Relaxed point defects in PmS2 (P21/c)

Each is one defect in a periodic cell, named by the atoms that it adds and removes. Nearby atoms may have rearranged, and its site needn't be the most stable one. Unless it was free, the lattice is the bulk crystal's, which may come from another functional.

One interstitial H atom (HPm16S32, charge +1), loosely relaxed in r2SCAN:
49
Lattice="0.0135 8.041 -8.0205 -0.0135 8.041 8.0205 8.0641 0 8.0224" pbc="T T T"
Pm 1.756 8.873 -5.027
S 1.055 7.073 -3.004
S 1.079 11.106 -3.039
Pm 1.813 5.176 -1.044
Pm 1.788 9.194 -1.046
Pm 1.769 13.204 -1.026
S 4.005 7.412 -0.862
S 4.041 12.687 0.845
S 4.035 4.624 0.881
S 4.041 8.658 0.864
S 1.046 2.965 1.026
Pm 6.25 6.859 1.045
S 1.034 7.007 0.988
Pm 6.232 10.888 1.044
S 1.064 11.008 1.001
S 1.045 15.021 1.02
Pm 1.647 4.947 2.927
S 6.972 4.948 3.034
Pm 1.793 8.891 2.98
S 6.972 8.977 3.001
Pm 1.798 12.906 2.971
S 3.96 6.657 3.115
S 4 10.665 3.149
S 3.983 14.691 3.147
S 4.067 2.608 3.181
H 3.991 3.883 3.925
S 3.979 5.368 4.827
S 4.08 1.34 4.926
S 4.045 9.41 4.874
S 4.035 13.443 4.875
S 1.042 7.076 5.017
Pm 6.258 7.174 5.034
S 1.101 11.09 5.022
Pm 6.383 3.091 5.106
Pm 6.234 11.189 5.053
S 7 1.016 7.037
S 6.99 5.055 7.007
S 6.983 9.076 7.002
Pm 1.783 9.191 6.989
S 6.976 13.092 7.012
S 3.996 3.396 7.149
S 3.98 7.416 7.162
S 3.989 11.416 7.183
S 4.032 8.632 8.873
Pm 6.281 10.911 9.031
Pm 6.235 6.868 9.052
S 6.917 4.976 11.027
S 6.974 8.989 11.017
Pm 6.233 7.173 13.062

One interstitial H atom (HPm16S32, charge -1), loosely relaxed in r2SCAN:
49
Lattice="0.0135 8.041 -8.0205 -0.0135 8.041 8.0205 8.0641 0 8.0224" pbc="T T T"
Pm 1.869 8.861 -4.977
S 1.076 7.056 -2.985
S 1.102 11.098 -3.024
Pm 1.886 9.184 -1.05
Pm 1.805 5.163 -1.016
S 3.928 7.328 -0.777
S 4.26 4.875 0.756
S 1.046 3.003 0.94
S 4.02 8.539 0.932
S 4.062 12.687 0.873
Pm 6.354 6.899 1.019
S 1.038 6.968 1.033
S 1.096 11.001 1.007
S 1.132 15.008 1.014
H 3.478 2.885 1.418
S 3.868 2.634 2.705
Pm 1.828 4.86 2.951
S 7.042 4.966 3.004
Pm 1.804 8.88 2.979
S 7.025 9.004 3.003
Pm 1.863 12.899 2.972
S 4.043 6.648 3.112
S 4.019 10.681 3.161
S 4.011 14.79 3.181
S 4.077 5.288 4.827
S 4.068 9.414 4.886
S 4.057 13.483 4.886
Pm 6.224 3.153 5.033
S 1.063 7.081 5.013
Pm 6.249 7.179 5.027
S 1.084 11.086 5.026
Pm 6.288 11.222 5.049
S 4.112 1.428 5.165
Pm 1.883 5.132 6.965
S 6.982 5.064 6.999
S 7.017 9.076 6.997
Pm 1.804 9.153 6.96
S 7.082 13.137 6.98
S 7.03 1.021 7.073
S 4.05 3.22 7.129
S 4.019 7.332 7.082
S 4.14 11.588 7.129
S 4.038 8.613 8.762
Pm 6.281 10.935 9.024
Pm 6.234 2.869 9.061
Pm 6.23 6.857 9.062
S 6.985 4.968 11.018
S 6.963 9.021 11.017
Pm 6.172 7.275 13.107

One interstitial H atom (HPm16S32, atomic moments summing to 0.7 μB), loosely relaxed in r2SCAN:
49
Lattice="0.0135 8.041 -8.0205 -0.0135 8.041 8.0205 8.0641 0 8.0224" pbc="T T T"
Pm 1.938 8.881 -4.995
S 1.069 7.039 -3.016
S 1.11 11.08 -3.017
S 4.06 9.171 -2.852
Pm 1.725 5.111 -1.09
Pm 1.82 9.151 -1.029
Pm 1.85 13.188 -1.048
S 4.035 7.366 -0.771
S 4.098 4.83 0.568
S 4.056 12.661 0.847
S 4.068 8.607 0.906
S 1.109 2.978 0.987
Pm 6.375 6.904 1.031
S 1.053 6.964 0.987
S 1.07 10.986 0.998
S 1.129 15.021 1.01
H 3.944 3.675 1.882
S 4.037 2.726 2.968
Pm 1.764 4.881 2.983
S 6.988 4.947 2.973
Pm 1.789 8.871 2.973
S 7.053 8.994 2.997
Pm 1.811 12.885 2.961
S 4.001 6.624 3.116
S 4.011 10.649 3.134
S 4.012 14.691 3.115
S 4.054 13.433 4.84
S 4.045 5.375 4.855
S 4.064 9.394 4.863
Pm 6.136 3.097 5.002
S 1.064 7.064 5.007
Pm 6.255 7.166 5.016
S 1.021 11.06 4.991
Pm 6.285 11.187 5.013
S 7.022 1.013 7.032
S 6.949 5.028 6.979
S 7.002 9.064 6.983
Pm 1.796 9.166 6.969
S 4.059 11.452 7.037
S 7.042 13.094 6.988
S 4.017 7.392 7.132
S 4.007 3.297 7.182
S 4.059 8.685 8.823
Pm 6.278 2.856 9.043
Pm 6.237 6.868 9.031
Pm 6.276 10.902 9
S 6.977 4.965 11.005
S 6.964 8.978 11
Pm 6.226 7.179 13.06

One interstitial H atom (HPm16S32, charge +1), relaxed in HSE06:
49
Lattice="0.0135 8.041 -8.0205 -0.0135 8.041 8.0205 8.0641 0 8.0224" pbc="T T T"
Pm 1.731 8.865 -5.027
S 1.057 7.085 -2.998
S 1.076 11.106 -3.037
Pm 1.818 5.188 -1.037
Pm 1.787 9.206 -1.037
Pm 1.771 13.212 -1.025
S 4 7.426 -0.857
S 4.047 12.672 0.84
S 4.043 4.609 0.884
S 4.047 8.647 0.857
S 1.037 2.97 1.039
Pm 6.248 6.851 1.042
S 1.032 7.005 1.003
Pm 6.229 10.875 1.044
S 1.066 11.011 1.01
S 1.039 15.021 1.027
Pm 1.627 4.95 2.94
S 6.977 4.946 3.029
Pm 1.795 8.888 2.982
S 6.965 8.965 3.001
Pm 1.799 12.903 2.973
S 3.95 6.647 3.128
S 4.073 2.561 3.174
S 3.994 10.655 3.156
S 3.971 14.683 3.158
H 3.975 3.833 3.875
S 3.98 5.4 4.833
S 4.094 1.357 4.913
S 4.054 9.422 4.867
S 4.038 13.455 4.871
S 1.04 7.091 5.019
Pm 6.261 7.179 5.031
S 1.11 11.101 5.027
Pm 6.233 11.198 5.047
Pm 6.403 3.105 5.101
S 7.002 1.024 7.022
S 7 5.054 7
S 6.986 9.08 6.99
Pm 1.783 9.206 6.999
S 6.981 13.089 7.006
S 3.995 3.409 7.152
S 3.973 7.428 7.166
S 3.988 11.427 7.193
S 4.036 8.625 8.874
Pm 6.233 6.86 9.047
Pm 6.295 10.903 9.026
S 6.907 4.972 11.025
S 6.982 8.977 11.019
Pm 6.235 7.175 13.06

One interstitial H atom (HPm16S32, atomic moments summing to 0.7 μB), loosely relaxed in HSE06:
49
Lattice="0.0135 8.041 -8.0205 -0.0135 8.041 8.0205 8.0641 0 8.0224" pbc="T T T"
Pm 1.941 8.872 -4.989
S 1.07 7.044 -3.012
S 1.107 11.088 -3.014
S 4.063 9.156 -2.849
Pm 1.722 5.118 -1.086
Pm 1.826 9.165 -1.03
S 4.037 7.387 -0.776
S 4.103 4.84 0.552
S 4.06 12.652 0.841
S 4.076 8.602 0.896
S 1.105 2.981 0.992
Pm 6.38 6.897 1.023
S 1.053 6.968 0.993
S 1.066 10.985 1.003
S 1.125 15.021 1.015
H 3.934 3.636 1.897
S 4.04 2.717 2.982
Pm 1.755 4.878 2.991
S 6.986 4.941 2.968
Pm 1.788 8.866 2.978
S 7.05 8.983 2.995
Pm 1.805 12.879 2.962
S 3.991 6.606 3.128
S 4.003 10.637 3.141
S 4.002 14.673 3.113
S 4.061 13.448 4.827
S 4.052 5.389 4.853
S 4.07 9.402 4.853
Pm 6.132 3.102 5.001
S 1.063 7.073 5.012
Pm 6.258 7.172 5.016
S 1.023 11.069 4.994
Pm 6.282 11.191 5.008
S 7.025 1.012 7.027
S 6.954 5.028 6.976
Pm 1.833 5.16 6.977
S 7.007 9.066 6.977
Pm 1.797 9.176 6.972
S 4.066 11.472 7.04
S 7.044 13.094 6.979
S 4.014 7.404 7.136
S 4.003 3.322 7.19
S 4.064 8.666 8.819
Pm 6.28 2.849 9.041
Pm 6.242 6.86 9.027
Pm 6.275 10.896 8.998
S 6.975 4.956 11
S 6.966 8.971 10.998
Pm 6.223 7.185 13.053

One interstitial H atom (HPm16S32, charge -1), loosely relaxed in HSE06:
49
Lattice="0.0135 8.041 -8.0205 -0.0135 8.041 8.0205 8.0641 0 8.0224" pbc="T T T"
Pm 1.874 8.843 -4.963
S 1.081 7.054 -2.983
S 1.113 11.111 -3.016
Pm 1.942 9.208 -1.057
Pm 1.814 5.172 -1.005
S 3.902 7.312 -0.772
S 4.315 4.857 0.741
S 1.036 3.013 0.923
S 4.013 8.53 0.925
S 4.079 12.699 0.864
Pm 6.353 6.89 1.007
S 1.095 11.012 1.006
S 1.122 15.003 1.027
S 1.05 6.953 1.057
Pm 6.254 10.907 1.059
H 3.422 2.867 1.4
S 3.818 2.642 2.658
Pm 1.819 4.849 2.95
S 7.036 4.963 3.011
Pm 1.798 8.876 2.978
S 7.027 8.99 3.006
Pm 1.84 12.884 2.979
S 4.037 6.607 3.162
S 4.009 10.664 3.164
S 4.003 14.745 3.156
S 4.074 5.297 4.822
S 4.081 9.432 4.878
S 4.061 13.488 4.856
S 1.047 7.097 5.017
Pm 6.26 7.182 5.04
S 1.089 11.087 5.037
Pm 6.3 11.231 5.043
S 4.125 1.419 5.145
Pm 6.222 3.161 5.051
S 6.998 5.069 6.997
Pm 1.86 5.164 6.97
Pm 1.795 9.144 6.959
S 7.035 9.083 6.986
S 7.086 13.137 6.975
S 7.024 1.028 7.082
S 4.013 7.332 7.066
S 4.17 11.599 7.125
S 4.056 3.319 7.19
S 4.04 8.584 8.742
Pm 6.256 6.858 9.047
Pm 6.285 10.919 9.03
S 6.989 4.957 11.003
S 6.953 9.012 11.024
Pm 6.129 7.301 13.122

P in place of one S atom (PPm16S31, charge +1), loosely relaxed in r2SCAN:
48
Lattice="0.0135 8.041 -8.0205 -0.0135 8.041 8.0205 8.0641 0 8.0224" pbc="T T T"
Pm 1.909 8.882 -5.013
S 1.093 7.08 -3.016
S 1.159 11.133 -2.96
Pm 1.811 5.121 -1.113
Pm 1.842 9.162 -1.007
Pm 1.767 13.184 -1.018
S 4.069 7.307 -0.688
S 3.437 4.175 0.947
S 4.058 8.697 0.919
S 4.02 12.691 0.854
P 1.57 3.068 0.988
S 1.082 7.025 0.982
S 1.011 11.021 0.99
S 1.097 15.06 1.004
Pm 6.353 7.01 1.096
S 6.925 4.984 2.948
Pm 1.717 8.942 2.939
S 7.073 9.115 2.983
Pm 1.766 12.932 2.954
Pm 1.801 5.016 3.056
S 3.99 10.76 3.086
S 4.015 14.709 3.146
S 4.048 6.868 3.232
S 4.041 2.58 3.274
S 4.065 13.439 4.831
S 4.057 5.49 4.881
S 4.068 9.573 4.873
S 1.026 11.076 4.946
S 4.116 1.342 4.974
Pm 6.266 3.191 5.042
S 1.012 7.09 5.032
Pm 6.428 11.238 4.997
Pm 6.325 7.188 5.062
S 3.985 10.935 6.527
S 7.009 5.057 7.021
Pm 1.781 9.087 6.959
S 7.031 9.09 7.002
S 7.017 1.11 7.086
S 4.055 7.384 7.144
S 6.869 13.113 7.078
S 3.992 3.391 7.154
S 4.086 8.658 8.857
Pm 6.207 2.96 9.032
Pm 6.142 10.882 9.01
Pm 6.287 6.91 9.059
S 7.001 4.988 10.988
S 6.947 9.008 11.005
Pm 6.202 7.227 13.099

P in place of one S atom (PPm16S31, charge -1), loosely relaxed in r2SCAN:
48
Lattice="0.0135 8.041 -8.0205 -0.0135 8.041 8.0205 8.0641 0 8.0224" pbc="T T T"
Pm 1.72 8.925 -4.97
S 1.03 7.083 -2.969
S 1.047 11.104 -3.006
Pm 1.787 5.167 -1.044
Pm 1.809 9.185 -1.029
S 4.012 7.386 -0.83
S 4.062 4.633 0.811
S 4.052 12.676 0.838
S 4.054 8.647 0.882
S 1.023 2.989 0.978
Pm 6.301 6.898 1.022
S 1.008 7.003 0.984
S 1.11 11.01 1.016
S 1.125 15.054 1.016
Pm 1.736 4.86 2.922
P 4.026 2.616 3.034
S 7.051 4.995 3.001
Pm 1.826 8.872 2.969
S 6.944 8.99 3.006
Pm 1.835 12.906 2.973
S 4.037 6.546 3.083
S 4.012 10.682 3.135
S 3.99 14.736 3.196
S 4.044 5.115 4.667
S 4.067 1.416 4.835
S 4.054 9.37 4.857
S 4.053 13.437 4.88
Pm 6.327 3.119 5.012
S 1.077 7.08 4.984
S 1.112 11.086 5.029
Pm 6.239 11.206 5.04
Pm 6.125 7.142 5.071
Pm 1.912 5.246 6.92
S 7.046 1.025 7.024
S 6.964 5.068 7.006
S 4.04 7.333 7.007
S 6.975 9.104 7.029
S 7.04 13.13 6.996
S 4.012 3.361 7.146
Pm 1.952 9.166 7.058
S 4.014 11.424 7.119
Pm 6.241 2.873 9.042
Pm 6.097 6.991 9.009
Pm 6.315 10.978 9.069
S 4.041 9.159 9.457
S 6.93 4.997 10.996
S 7.037 9.006 11.035
Pm 6.247 7.204 13.065
